Relaxed structures: Fm-3m RbCl(100) on F-43m CdTe(100)

2 cells of RbCl(100) on 2 of CdTe(100), with [010] along [001]; the film is strained by −0.4% and −0.4% in the plane and +0.4% along its normal. The learned potential PET-MAD placed the film on the substrate, for up to three pairs of terminations. DFT then relaxed up to 6 Å on each side of the interface, with the rest of the substrate held and the rest of the film rigid, and the same atoms of each slab alone.

The interface (14 Cd, 12 Cl, 12 Rb and 14 Te atoms), relaxed in r2SCAN+rVV10:
52
Lattice="4.6152 4.6152 0 -4.6152 4.6152 0 0 0 53.76" pbc="T T F"
Te -0.323 2.311 7.191
Cd 2.305 2.304 7.155
Te 0.319 6.923 7.187
Cd 0 0.001 8.867
Cd 0 4.618 8.871
Te -2.309 4.63 10.518
Te 2.308 4.602 10.518
Cd -2.308 2.308 12.143
Cd 2.308 2.308 12.143
Te 0 2.308 13.774
Te 0 6.923 13.774
Cd 0 0 15.406
Cd 0 4.615 15.406
Te -2.308 4.615 17.038
Te 2.308 4.615 17.038
Cd -2.308 2.308 18.67
Cd 2.308 2.308 18.67
Te 0 2.308 20.301
Te 0 6.923 20.301
Cd 0 0 21.933
Cd 0 4.615 21.933
Te 2.295 4.61 23.55
Te -2.299 4.609 23.552
Cd 2.291 2.302 25.182
Cd 2.296 6.915 25.185
Te -0.012 7.237 26.849
Te -0.011 1.992 26.857
Cd -0.027 4.615 27.368
Rb 2.228 2.301 30.104
Cl -0.072 4.616 30.104
Rb 2.23 6.929 30.106
Cl 4.528 4.614 30.403
Cl 2.228 2.289 33.447
Cl 2.225 6.907 33.445
Rb -0.076 4.594 33.468
Rb 4.537 4.595 33.528
Rb 2.234 2.282 36.766
Cl -0.074 4.59 36.766
Cl 4.541 4.59 36.766
Rb 2.234 6.897 36.766
Cl 2.234 2.282 40.054
Rb -0.074 4.59 40.054
Rb 4.541 4.59 40.054
Cl 2.234 6.897 40.054
Rb 2.241 2.29 43.342
Rb 2.241 6.905 43.342
Cl -0.07 4.598 43.353
Cl 4.545 4.598 43.353
Cl 2.229 2.287 46.605
Rb -0.077 4.593 46.604
Rb 4.538 4.593 46.604
Cl 2.229 6.902 46.605

The strained slab of Fm-3m RbCl(100) alone (12 Cl and 12 Rb atoms), relaxed in r2SCAN+rVV10:
24
Lattice="4.6152 4.6152 0 -4.6152 4.6152 0 0 0 30.24" pbc="T T F"
Rb 2.224 2.294 6.931
Cl -0.085 4.604 6.928
Cl 4.53 4.603 6.924
Rb 2.226 6.911 6.931
Cl 2.231 2.288 10.184
Rb -0.073 4.596 10.184
Rb 4.538 4.594 10.195
Cl 2.231 6.906 10.184
Rb 2.234 2.282 13.477
Cl -0.074 4.59 13.477
Cl 4.541 4.59 13.477
Rb 2.234 6.897 13.477
Cl 2.234 2.282 16.765
Rb -0.074 4.59 16.765
Rb 4.541 4.59 16.765
Cl 2.234 6.897 16.765
Rb 2.241 2.29 20.053
Cl -0.07 4.598 20.064
Cl 4.545 4.598 20.064
Rb 2.241 6.905 20.053
Cl 2.229 2.287 23.316
Rb -0.077 4.593 23.315
Rb 4.538 4.593 23.315
Cl 2.229 6.902 23.316

The interface (14 Cd, 12 Cl, 12 Rb and 14 Te atoms), relaxed in r2SCAN+rVV10:
52
Lattice="4.6152 4.6152 0 -4.6152 4.6152 0 0 0 56" pbc="T T F"
Te -0.024 2.299 6.554
Cd 0.002 0.595 8.625
Cd 0.013 4.02 8.615
Te -2.304 4.622 10.139
Te 2.309 4.622 10.15
Cd -2.283 6.926 11.794
Cd 2.286 6.935 11.796
Te 0 2.308 13.416
Te 0 6.923 13.416
Cd 0 0 15.048
Cd 0 4.615 15.048
Te -2.308 4.615 16.68
Te 2.308 4.615 16.68
Cd -2.308 2.308 18.312
Cd 2.308 2.308 18.312
Te 0 2.308 19.943
Te 0 6.923 19.943
Cd 0 0 21.575
Cd 0 4.615 21.575
Te -2.308 4.615 23.207
Te 2.308 4.615 23.207
Cd 2.306 2.326 24.83
Cd 2.306 6.904 24.831
Te 0 2.303 26.472
Te -0.002 6.926 26.472
Cd -4.024 4.615 28.016
Cd -0.581 4.615 28.003
Te -2.293 4.601 30.06
Rb 2.276 2.299 33.064
Cl -0.021 4.592 33.064
Cl 4.58 4.591 33.051
Rb 2.278 6.885 33.061
Rb -0.02 4.595 36.317
Rb 4.594 4.595 36.313
Cl -2.328 6.901 36.32
Cl 2.288 6.904 36.319
Cl -0.022 4.586 39.593
Rb -2.33 6.894 39.593
Rb 2.285 6.894 39.593
Cl -0.022 9.201 39.593
Rb -0.022 4.586 42.881
Cl -2.33 6.894 42.881
Cl 2.285 6.894 42.881
Rb -0.022 9.201 42.881
Cl -0.018 4.594 46.18
Rb -2.322 6.901 46.169
Rb 2.293 6.901 46.169
Cl -0.018 9.209 46.18
Cl 2.281 2.284 49.432
Rb -0.025 4.59 49.431
Rb 4.59 4.59 49.431
Cl 2.28 6.899 49.432
